Relaxed structures from a DFT study of these cases:
- a Ga vacancy with added 2 H near the interface of amorphous HfO2 on amorphous InGa3Zn2O8
- a Ga vacancy near the interface of amorphous HfO2 on amorphous InGa3Zn2O8

They can include metastable forms and reference structures, such as a clean host or a free molecule. Learned potentials proposed many of the starting structures, and made any amorphous part.

A periodic cell (Ga29H2Hf40In10O160Zn20, charge +3, net moment 2 μB), relaxed in r2SCAN:
261
Lattice="11 0 0 0 11 0 0 0 25.96" pbc="T T T"
O 8.294 1.364 0.01
O 6.379 8.352 0.001
Ga 0.91 4.897 0.171
O 0.789 1.417 0.438
Ga 1.942 9.397 0.611
O 4.624 5.71 0.708
O 4.515 10.947 0.697
Zn 5.021 1.849 0.862
O 10.396 5.894 0.946
O 3.522 8.421 0.88
O 0.454 8.282 0.969
In 9.882 2.469 1.095
O 7.912 9.885 1.287
O 1.953 5.741 1.538
O 7.33 5.871 1.698
Zn 7.567 0.762 1.761
Zn 7.215 7.97 1.771
In 9.97 9.752 1.919
O 3.409 2.106 2.04
Zn 2.847 3.981 2
Zn 5.843 4.633 2.023
O 1.336 10.461 2.031
Ga 1.665 1.386 2.13
Ga 4.777 9.934 2.239
Ga 0.661 6.909 2.311
O 9.57 0.849 2.438
O 6.209 2.724 2.384
O 0.935 3.235 2.388
O 9.126 7.748 2.44
O 9.043 3.747 2.549
In 3.646 6.877 2.466
Ga 9.05 5.649 2.567
O 5.443 8.18 2.856
O 6.112 0.18 3.004
O 4.223 4.871 3.175
O 1.917 7.957 3.228
Zn 4.774 1.711 3.517
O 10.784 5.864 3.561
O 3.695 10.363 3.63
Zn 7.733 2.996 3.74
Ga 1.925 9.838 3.751
Ga 0.451 4.192 3.913
O 1.397 0.957 4.031
O 10.331 9.705 4.103
O 8.322 6.011 4.355
In 10.275 0.882 4.469
In 9.07 7.983 4.557
Ga 6.935 10.821 4.619
O 3.88 6.84 4.742
Ga 5.649 7.922 4.745
O 7.218 9.043 4.806
O 8.2 1.191 4.903
O 4.097 2.724 5.012
O 10.495 3.044 5.008
Ga 3.746 4.848 4.987
O 1.93 4.431 5.08
O 7.05 3.589 5.473
In 2.233 1.981 5.637
O 1.841 9.394 5.574
Ga 7.52 5.335 5.837
Ga 2.953 7.995 5.843
O 5.932 0.658 5.932
O 6.236 6.635 5.937
O 4.691 8.861 6.217
Zn 0.055 9.406 6.296
O 10.968 0.412 6.445
Zn 5.355 3.107 6.455
O 9.871 7.92 6.459
Ga 7.663 1.64 6.715
Ga 10.572 3.468 6.8
O 4.139 4.643 6.883
Ga 4.705 10.619 6.851
O 3.094 0.534 6.979
Zn 1.862 5.142 7.163
O 2.201 7.109 7.228
O 1.311 2.884 7.27
O 10.915 5.167 7.349
Zn 5.843 7.611 7.523
O 9.23 2.481 7.568
O 8.267 5.457 7.556
O 8.293 10.984 7.575
Ga 9.778 6.583 7.702
O 6.575 2.569 7.937
Ga 9.994 0.615 7.976
Ga 2.05 10.65 8.243
O 0.339 9.922 8.493
O 5.52 10.731 8.512
O 7.226 8.238 8.717
Ga 4.41 4.834 8.813
O 3.245 9.321 8.76
Ga 7.255 10.057 8.835
Zn 2.181 2.518 8.888
O 4.704 6.88 8.911
Ga 2.945 7.38 8.908
In 7.822 4.045 9.116
Zn 5.414 1.603 9.15
O 2.57 5.337 9.177
O 4.045 2.977 9.281
O 10.185 7.351 9.333
H 10.124 2.207 9.642
O 10.357 1.265 9.673
O 6.027 4.899 9.668
O 2.28 0.677 9.752
Ga 0.38 8.657 9.827
In 6.497 6.987 10.323
O 1.844 7.649 10.346
Ga 3.967 10.115 10.325
O 7.732 10.984 10.362
O 1.491 3.101 10.629
O 8.45 2.933 10.762
O 8.248 5.636 10.777
O 4.85 0.831 10.914
Ga 1.888 4.895 10.867
O 5.519 9.181 10.936
Zn 0.9 1.202 11.131
In 9.817 6.808 11.348
Ga 8.769 1.244 11.391
In 3.544 2.465 11.418
O 8.251 8.39 11.544
Ga 6.333 10.776 11.649
O 0.078 8.755 11.721
O 3.502 4.512 11.764
O 2.871 9.75 11.785
O 0.584 5.707 11.901
Zn 7.819 4.174 12.21
O 10.364 0.809 12.305
O 6.002 6.73 12.311
Ga 1.951 8.229 12.255
O 8.253 9.299 12.497
O 7.381 1.016 12.672
O 2.323 1.32 12.711
Ga 4.822 5.386 12.695
O 3.373 7.109 12.798
Zn 5.175 8.4 12.909
O 6.051 3.951 13.005
Zn 10.204 10.002 12.993
O 5.364 10.444 13.278
Zn 3.436 10.766 13.304
O 9.788 6.99 13.522
O 0.851 3.32 13.644
O 9.162 4.302 13.661
Hf 0.105 5.058 13.792
H 10.368 7.671 13.898
O 1.676 8.374 14.243
Hf 1.006 1.502 14.318
Hf 6.502 0.739 14.492
O 4.346 5.271 14.564
Zn 8.396 6.466 14.826
Hf 3.252 6.978 14.841
O 10.909 10.509 14.82
O 4.776 1.935 14.925
O 5.013 8.118 14.916
O 2.53 10.84 15.009
Hf 5.688 3.806 15.075
O 1.552 5.73 15.107
O 10.118 1.943 15.195
O 7.37 2.447 15.234
O 7.915 10.548 15.166
O 7.223 5.105 15.595
Hf 8.982 3.634 15.686
O 10.02 5.473 15.652
O 2.078 2.152 15.918
O 5.318 10.528 15.854
Hf 9.414 0.33 16.127
O 7.941 7.782 16.125
Hf 1.325 9.387 16.059
Hf 3.777 0.827 16.392
Hf 6.188 8.727 16.516
O 10.913 7.837 16.619
O 2.71 7.868 16.646
Hf 0.545 5.928 16.91
O 10.934 3.706 17.053
O 5.418 3.889 17.109
O 5.42 7.001 17.397
O 10.52 10.168 17.406
O 2.567 10.441 17.545
O 5.628 0.936 17.581
O 8.36 4.051 17.611
Hf 1.721 3.007 17.689
Hf 6.793 5.482 17.749
Hf 9.19 8.302 17.733
O 9.296 1.507 17.823
O 7.767 9.78 17.791
O 2.165 4.981 17.894
O 3.422 1.981 18.145
O 5.252 9.331 18.308
Hf 3.727 7.945 18.471
O 8.213 6.733 18.633
O 0.873 1.489 18.666
Hf 5.31 2.763 18.829
Hf 9.866 3.418 18.819
O 10.708 5.679 18.811
O 1.692 7.559 19.063
Hf 10.145 0.232 19.203
Hf 6.46 10.806 19.264
Hf 2.708 0.345 19.45
O 6.134 4.656 19.465
O 10.126 8.377 19.544
O 3.846 6.312 19.625
O 6.973 1.998 19.712
Hf 1.75 5.627 19.87
O 4.681 0.837 20.038
O 0.87 3.72 19.972
O 3.27 9.388 20.075
O 8.876 4.417 20.234
O 0.843 10.611 20.198
O 8.412 10.715 20.152
O 9.884 1.948 20.406
Hf 9.449 6.41 20.401
O 4.252 3.358 20.458
Hf 0.962 8.655 20.609
O 6.192 9.731 21.015
O 2.383 1.562 21.157
Hf 4.76 5.255 21.185
Hf 7.584 3.192 21.265
O 0.4 6.664 21.259
O 8.074 7.633 21.279
Hf 0.578 2.276 21.468
O 2.654 5.492 21.687
Hf 8.159 9.58 21.83
Hf 4.416 9.004 21.886
Hf 4.253 1.964 22.032
O 6.662 4.847 21.988
O 5.311 7.132 21.985
O 10.313 9.361 21.982
O 2.361 8.328 22.137
O 9.153 5.662 22.413
O 6.268 2.088 22.493
O 4.225 10.929 22.548
O 8.763 2.787 22.878
O 4.282 3.946 22.901
Hf 7.285 6.628 22.92
O 0.559 3.488 23.035
Hf 1.719 6.666 23.083
O 0.488 0.938 23.236
O 7.251 8.654 23.488
O 8.721 10.774 23.477
Hf 10.733 10.128 23.74
Hf 9.727 4.371 23.815
O 0.52 8.204 24.03
O 4.353 8.902 24.015
O 3.281 1.727 24.074
Hf 7.257 2.153 24.372
O 3.21 6.303 24.369
O 0.369 5.774 24.474
O 5.889 5.938 24.46
Hf 4.034 10.839 24.59
O 6.191 0.296 24.683
Hf 1.367 2.173 24.655
O 8.6 6.588 24.686
Hf 4.265 4.463 24.782
O 8.123 3.937 24.992
O 2.043 10.354 25.02
Hf 7.582 9.883 25.13
O 5.596 3.006 25.384
Hf 4.712 7.446 25.366
Hf 10.286 7.369 25.389
O 9.66 9.378 25.398
O 10.77 3.502 25.483
O 2.436 3.835 25.579
Zn 7.343 5.499 25.789

A periodic cell (Ga29H2Hf40In10O160Zn20, charge +1), relaxed in r2SCAN:
261
Lattice="11 0 0 0 11 0 0 0 25.96" pbc="T T T"
O 8.274 1.406 0.021
Ga 0.894 4.92 0.146
O 0.769 1.449 0.465
Ga 1.919 9.406 0.603
O 4.599 5.729 0.728
O 4.496 10.954 0.707
Zn 4.997 1.857 0.857
O 10.37 5.912 0.93
O 0.427 8.297 0.947
O 3.489 8.421 0.874
In 9.867 2.487 1.109
O 7.866 9.912 1.281
O 1.93 5.749 1.519
O 7.307 5.888 1.699
Zn 7.531 0.786 1.757
Zn 7.19 7.99 1.771
In 9.937 9.773 1.889
O 3.401 2.12 2.044
Zn 2.827 3.999 1.994
Zn 5.816 4.656 2.023
O 1.312 10.472 2.012
Ga 1.658 1.397 2.145
Ga 0.625 6.909 2.28
Ga 4.745 9.96 2.261
O 9.534 0.864 2.441
O 6.187 2.747 2.384
O 0.946 3.251 2.43
O 9.104 7.768 2.426
O 8.999 3.762 2.535
In 3.624 6.891 2.477
Ga 9.025 5.66 2.569
O 5.435 8.204 2.848
O 6.068 0.217 3.025
O 4.199 4.869 3.198
O 1.876 7.942 3.201
Zn 4.769 1.8 3.531
O 10.756 5.869 3.538
O 3.634 10.311 3.637
Ga 1.85 9.803 3.733
Zn 7.723 3.01 3.75
Ga 0.488 4.232 3.95
O 1.375 0.94 4.025
O 10.359 9.713 4.046
O 8.319 6.04 4.354
In 10.261 0.878 4.468
In 9.103 8.007 4.552
Ga 6.918 10.838 4.618
O 3.888 6.888 4.731
Ga 5.656 7.941 4.741
O 7.233 9.062 4.779
O 8.192 1.204 4.907
O 10.494 3.064 4.99
Ga 3.732 4.874 5.014
O 4.022 2.701 5.059
O 1.905 4.631 5.118
O 6.988 3.615 5.445
O 1.823 9.382 5.555
In 2.23 1.793 5.699
Ga 7.507 5.34 5.821
O 6.239 6.65 5.921
Ga 2.984 8.036 5.859
O 5.942 0.659 5.959
O 4.72 8.87 6.232
O 10.998 0.411 6.43
Zn 0.116 9.39 6.43
Zn 5.329 3.099 6.492
O 9.899 7.923 6.456
Ga 7.663 1.603 6.738
Ga 10.595 3.485 6.778
O 4.181 4.685 6.875
Ga 4.769 10.596 6.93
O 3.131 0.453 7.051
O 1.323 2.865 7.222
Zn 1.867 5.226 7.168
O 2.242 7.186 7.273
O 10.926 5.172 7.357
O 9.248 2.489 7.537
O 8.28 5.443 7.525
Zn 5.873 7.581 7.537
O 8.356 10.97 7.56
Ga 9.772 6.585 7.705
O 6.597 2.558 7.942
Ga 10.029 0.672 7.957
Ga 2.144 10.644 8.414
O 0.428 9.898 8.51
O 5.641 10.703 8.539
O 7.324 8.196 8.629
Ga 4.443 4.837 8.836
Zn 2.177 2.602 8.869
O 4.753 6.876 8.935
O 3.369 9.343 8.871
Ga 7.368 10.003 8.853
Ga 3.011 7.403 8.952
In 7.849 4.049 9.117
Zn 5.527 1.581 9.244
O 4.083 2.959 9.206
O 2.599 5.339 9.172
O 10.251 7.304 9.326
O 10.389 1.294 9.649
H 10.107 2.223 9.646
O 6.065 4.901 9.675
O 2.252 0.796 9.794
Ga 0.395 8.631 9.855
O 7.828 0.004 10.333
In 6.641 7.017 10.365
O 1.878 7.636 10.361
Ga 4.224 10.066 10.407
O 1.468 3.147 10.608
O 8.318 5.562 10.746
O 8.47 2.912 10.754
O 4.901 0.795 10.92
Ga 1.918 4.914 10.888
O 5.723 9.065 10.893
Zn 0.879 1.265 11.138
O 8.38 8.393 11.247
In 3.543 2.376 11.332
Ga 8.796 1.257 11.421
In 9.805 6.831 11.369
O 3.55 4.438 11.708
O 0.151 8.789 11.738
O 3.07 9.657 11.816
Ga 6.759 10.401 11.788
O 0.596 5.713 11.916
Zn 7.849 4.163 12.205
O 10.398 0.814 12.32
O 6.026 6.653 12.319
Ga 1.999 8.225 12.262
O 8.218 9.209 12.471
O 7.489 0.926 12.731
O 2.359 1.269 12.691
Ga 4.846 5.306 12.676
O 3.358 7.01 12.793
Zn 10.053 9.976 12.921
O 6.099 3.898 13.013
Zn 5.213 8.298 12.968
O 5.486 10.317 13.214
Zn 3.547 10.755 13.309
O 9.802 6.971 13.533
O 0.869 3.287 13.59
O 9.175 4.272 13.669
Hf 0.108 5.019 13.786
H 10.376 7.659 13.905
O 1.701 8.327 14.233
Hf 1.019 1.453 14.257
Hf 6.481 0.659 14.502
O 4.324 5.158 14.537
Zn 8.386 6.476 14.821
Hf 3.268 6.896 14.829
O 10.898 10.495 14.8
O 4.796 1.888 14.927
O 5.02 7.944 14.924
O 2.551 10.8 14.979
Hf 5.713 3.753 15.07
O 1.545 5.666 15.129
O 10.154 1.963 15.174
O 7.902 10.493 15.234
O 7.397 2.385 15.262
O 7.23 5.08 15.583
Hf 8.976 3.626 15.707
O 10.008 5.478 15.655
O 5.27 10.459 15.749
O 2.108 2.109 15.847
Hf 1.34 9.371 15.995
Hf 9.418 0.362 16.085
O 7.897 7.754 16.142
Hf 3.868 0.736 16.405
Hf 6.141 8.773 16.489
O 2.686 7.823 16.632
O 10.89 7.852 16.608
Hf 0.534 5.949 16.902
O 10.923 3.716 17.041
O 5.401 3.923 17.098
O 10.431 10.182 17.411
O 5.403 7.043 17.453
O 2.524 10.429 17.535
Hf 1.733 2.984 17.562
O 8.358 4.076 17.632
O 5.677 1.064 17.675
Hf 6.774 5.509 17.737
Hf 9.143 8.319 17.718
O 9.281 1.545 17.792
O 7.672 9.729 17.839
O 2.142 4.947 17.906
O 3.402 1.962 18.132
O 5.144 9.419 18.256
Hf 3.693 7.967 18.449
O 8.206 6.735 18.644
O 0.85 1.565 18.656
Hf 5.29 2.77 18.806
Hf 9.886 3.46 18.829
O 10.695 5.664 18.81
O 1.658 7.555 19.048
Hf 10.102 0.275 19.177
Hf 6.412 10.863 19.211
Hf 2.672 0.375 19.438
O 6.112 4.701 19.46
O 10.104 8.359 19.535
O 3.813 6.337 19.625
O 6.933 2.028 19.783
Hf 1.731 5.625 19.867
O 4.611 0.855 20.096
O 0.799 3.775 20.096
O 3.216 9.401 20.076
O 8.385 10.738 20.127
O 8.858 4.437 20.246
O 0.8 10.628 20.151
O 9.849 1.971 20.402
O 4.205 3.38 20.45
Hf 9.429 6.428 20.392
Hf 0.937 8.673 20.578
O 6.152 9.744 20.993
O 2.329 1.559 21.178
Hf 4.741 5.266 21.155
Hf 7.571 3.219 21.271
O 0.379 6.686 21.261
O 8.047 7.645 21.28
Hf 0.535 2.295 21.481
O 2.636 5.521 21.692
Hf 8.104 9.599 21.794
Hf 4.388 9.025 21.869
Hf 4.228 1.966 21.999
O 6.633 4.871 21.99
O 5.28 7.151 21.984
O 10.273 9.389 21.954
O 2.324 8.359 22.138
O 9.125 5.68 22.433
O 6.239 2.119 22.522
O 4.205 10.938 22.563
O 8.757 2.785 22.887
O 4.253 3.957 22.894
Hf 7.247 6.647 22.916
O 0.545 3.487 23.073
Hf 1.692 6.694 23.064
O 0.445 0.944 23.264
O 7.193 8.679 23.467
O 8.671 10.78 23.461
Hf 10.674 10.142 23.714
Hf 9.712 4.372 23.809
O 0.473 8.229 24.016
O 4.319 8.912 24.017
O 3.257 1.737 24.086
Hf 7.23 2.178 24.375
O 3.172 6.314 24.376
O 0.336 5.797 24.462
O 5.851 5.946 24.463
Hf 4.01 10.852 24.591
O 6.169 0.318 24.701
Hf 1.347 2.174 24.665
O 8.546 6.654 24.696
Hf 4.237 4.474 24.76
O 8.091 3.976 24.973
O 2.028 10.381 25.029
Hf 7.54 9.883 25.114
O 5.571 3.029 25.394
Hf 10.252 7.39 25.378
Hf 4.673 7.457 25.365
O 9.621 9.406 25.401
O 10.744 3.522 25.496
O 2.414 3.845 25.577
Zn 7.314 5.529 25.787
O 6.351 8.354 25.954

A periodic cell (Ga29H2Hf40In10O160Zn20, charge +3), relaxed in r2SCAN:
261
Lattice="11 0 0 0 11 0 0 0 25.96" pbc="T T T"
Ga 0.911 4.868 0.218
O 0.678 1.35 0.354
Ga 1.858 9.362 0.536
O 4.324 0.005 0.654
O 4.555 5.756 0.711
O 0.668 7.983 0.779
O 3.501 8.478 0.903
Zn 4.795 1.907 0.997
O 10.303 5.825 0.953
In 9.775 2.447 1.081
O 7.707 9.987 1.333
Zn 7.299 0.871 1.739
O 1.87 5.51 1.713
O 7.223 5.878 1.686
Zn 7.122 7.975 1.776
In 9.806 9.852 1.837
O 1.041 10.362 1.901
Ga 1.425 1.305 2.122
O 6.245 2.625 2.134
Zn 5.762 4.592 2.09
Ga 4.544 9.783 2.091
O 3.182 2.034 2.179
Ga 0.528 6.776 2.29
O 9.108 7.812 2.267
O 0.616 3.044 2.384
O 9.357 0.876 2.467
O 8.899 3.688 2.538
Ga 8.93 5.556 2.498
In 3.487 6.788 2.451
Zn 2.675 3.848 2.713
O 5.265 8.076 2.834
O 5.782 0.067 3.014
O 1.708 7.862 3.196
O 4.287 4.921 3.371
O 3.353 10.151 3.448
Zn 7.571 2.839 3.63
O 10.599 5.778 3.561
Zn 4.043 0.995 3.696
Ga 1.511 9.682 3.706
Ga 0.222 4.068 3.914
O 1.19 0.748 4.039
O 10.346 9.636 4.001
O 8.152 6.033 4.214
In 9.061 7.92 4.413
In 10.096 0.81 4.485
Ga 6.754 10.63 4.492
O 1.955 4.285 4.581
Ga 5.476 7.86 4.689
O 7.119 8.861 4.658
O 3.519 6.937 4.848
O 8.031 0.948 4.955
O 10.288 2.939 5.032
O 6.616 3.531 5.098
Ga 3.521 5.085 5.157
O 3.684 1.861 5.311
Ga 7.231 5.175 5.501
O 1.693 9.44 5.612
O 5.908 6.413 5.707
In 1.912 1.088 6.041
O 5.944 0.141 6.069
Zn 5.069 2.846 6.112
Ga 2.806 8.088 6.078
O 9.695 7.867 6.365
O 4.62 8.683 6.363
O 10.774 0.255 6.514
Zn 10.948 9.291 6.484
Ga 7.508 1.04 6.802
Ga 10.488 3.315 6.813
O 4.116 4.495 6.828
O 10.575 5.064 7.24
O 7.951 5.17 7.23
Ga 4.791 10.328 7.203
O 1.006 2.435 7.407
Zn 5.734 7.223 7.397
O 3.12 0.058 7.531
O 9.088 2.241 7.566
O 6.28 2.253 7.552
Ga 9.188 6.551 7.588
O 2.108 7.469 7.652
O 8.349 10.694 7.877
Ga 9.997 0.566 8.232
Zn 0.911 5.964 8.193
O 7.442 7.548 8.328
In 7.657 3.567 8.543
Ga 4.223 4.664 8.718
O 5.809 10.251 8.743
O 0.381 10.007 8.761
O 4.631 6.669 8.885
O 10.387 7.051 8.896
Ga 7.503 9.324 8.888
Ga 2.215 10.432 9
Zn 1.759 2.682 9.088
Zn 5.38 1.578 9.159
O 3.732 2.895 9.255
Ga 2.924 7.436 9.348
O 2.474 5.497 9.475
O 6.015 4.54 9.603
O 3.455 9.221 9.651
Ga 10.717 8.569 9.81
O 7.153 2.007 10.004
O 1.914 0.872 10.127
O 9.86 1.014 10.103
In 6.364 6.557 10.211
O 8.97 9.18 10.221
O 9.102 5.435 10.402
O 0.741 3.595 10.532
O 8.747 4.007 10.461
O 1.366 7.882 10.498
O 6.481 8.68 10.606
Ga 4.948 9.853 10.658
O 4.909 0.694 10.807
Ga 8.216 0.909 11.001
Zn 0.41 0.207 11.127
Ga 1.948 4.824 11.15
O 8.233 6.122 11.296
In 3.38 1.889 11.354
Zn 6.951 3.394 11.406
In 10.188 2.954 11.843
O 3.413 3.912 11.818
Ga 7.969 8.908 11.777
O 5.039 6.574 11.886
O 0.018 9.503 12.039
O 7.601 10.664 12.22
H 9.746 6.854 12.273
Ga 1.119 7.973 12.333
O 4.586 9.441 12.43
O 8.169 2.082 12.497
O 1.844 6.094 12.52
Ga 4.628 4.992 12.618
O 10.84 1.175 12.714
O 10.464 7.007 12.919
O 2.648 0.93 13.022
O 6.073 3.915 12.956
H 8.748 4.89 12.992
Zn 5.665 8.008 13.124
O 7.643 7.887 13.231
O 0.954 3.556 13.258
O 9.504 4.391 13.346
Zn 10.193 10.439 13.495
Zn 3.365 10.188 13.619
Hf 0.409 5.351 13.836
O 2.107 8.394 13.884
Hf 7.171 0.906 14.053
Hf 1.27 1.772 14.213
O 4.34 5.255 14.478
Zn 8.423 6.841 14.675
O 8.704 10.751 14.695
O 5.391 1.948 14.819
Hf 3.265 7.03 14.87
O 5.031 7.946 14.977
Hf 5.809 3.945 15.059
O 0.404 10.986 15.134
O 10.546 2.42 15.274
O 7.461 5.086 15.251
O 1.714 5.712 15.3
O 6.047 10.565 15.26
O 7.992 2.223 15.375
O 10.124 5.794 15.462
O 3.081 10.547 15.508
O 2.455 2.51 15.636
Hf 9.173 3.953 15.811
Hf 9.643 0.874 16.1
Hf 4.615 0.697 16.3
O 7.917 7.765 16.279
Hf 1.378 9.598 16.355
Hf 6.199 8.875 16.471
O 2.645 7.801 16.623
O 10.932 8.053 16.686
O 5.572 4.079 17.043
O 0.082 4.052 17.065
Hf 0.687 6.179 17.05
Hf 1.952 3.119 17.417
O 10.285 10.405 17.449
O 6.051 1.254 17.647
O 8.483 4.392 17.598
O 5.456 7.301 17.635
O 4.839 9.893 17.666
Hf 9.165 8.523 17.8
O 3.597 1.926 17.941
O 9.454 1.879 17.869
Hf 6.86 5.752 17.864
O 7.54 9.79 17.878
O 2.276 5.055 17.985
O 2.162 10.145 17.997
O 1.041 1.713 18.518
Hf 3.652 8.195 18.49
Hf 5.397 2.913 18.813
O 8.251 6.924 18.76
Hf 10.075 3.689 18.904
O 10.76 5.828 18.853
O 1.678 7.649 19.047
Hf 10.238 0.485 19.225
Hf 6.594 0.102 19.316
Hf 2.797 0.535 19.425
O 6.117 4.894 19.435
O 10.161 8.52 19.563
O 3.844 6.558 19.719
O 7.039 2.193 19.812
Hf 1.818 5.751 19.949
O 4.765 1.003 20.017
O 3.435 9.536 20.091
O 8.515 10.887 20.133
O 0.837 3.922 20.158
O 8.863 4.574 20.195
O 0.873 10.852 20.255
O 9.96 2.149 20.433
O 4.292 3.498 20.425
Hf 9.495 6.53 20.474
Hf 0.952 8.842 20.619
O 6.264 9.836 20.944
O 2.45 1.71 21.109
Hf 4.769 5.385 21.217
O 0.436 6.818 21.278
Hf 7.691 3.335 21.368
O 8.148 7.743 21.352
Hf 0.63 2.373 21.544
O 2.68 5.606 21.758
Hf 8.213 9.687 21.849
Hf 4.472 9.101 21.894
Hf 4.293 2.083 22.043
O 6.675 4.95 21.992
O 5.375 7.236 22.016
O 10.368 9.511 21.972
O 2.364 8.457 22.122
O 9.166 5.684 22.416
O 4.283 0.022 22.518
O 6.302 2.187 22.505
O 4.299 4.031 22.908
O 8.774 2.855 22.978
Hf 7.299 6.72 22.959
O 0.53 3.563 23.101
Hf 1.688 6.79 23.118
O 0.504 0.993 23.199
O 7.293 8.751 23.501
O 8.771 10.801 23.521
Hf 10.768 10.204 23.803
Hf 9.686 4.457 23.932
O 3.222 1.763 24.015
O 0.372 8.229 23.97
O 4.34 8.967 24.015
Hf 7.155 2.218 24.439
O 3.17 6.402 24.395
O 0.366 5.822 24.53
O 5.857 5.999 24.455
Hf 3.967 10.903 24.562
O 6.114 0.334 24.672
Hf 1.316 2.235 24.662
O 8.578 6.51 24.691
Hf 4.197 4.515 24.822
O 1.944 10.308 24.927
O 8.084 3.925 25.119
Hf 7.557 10.011 25.174
O 5.465 3.019 25.401
Hf 10.245 7.391 25.427
Hf 4.699 7.493 25.366
O 10.729 3.513 25.519
O 2.378 3.864 25.478
O 9.679 9.443 25.546
Zn 7.237 5.501 25.8
O 8.249 1.261 25.885
O 6.369 8.4 25.941
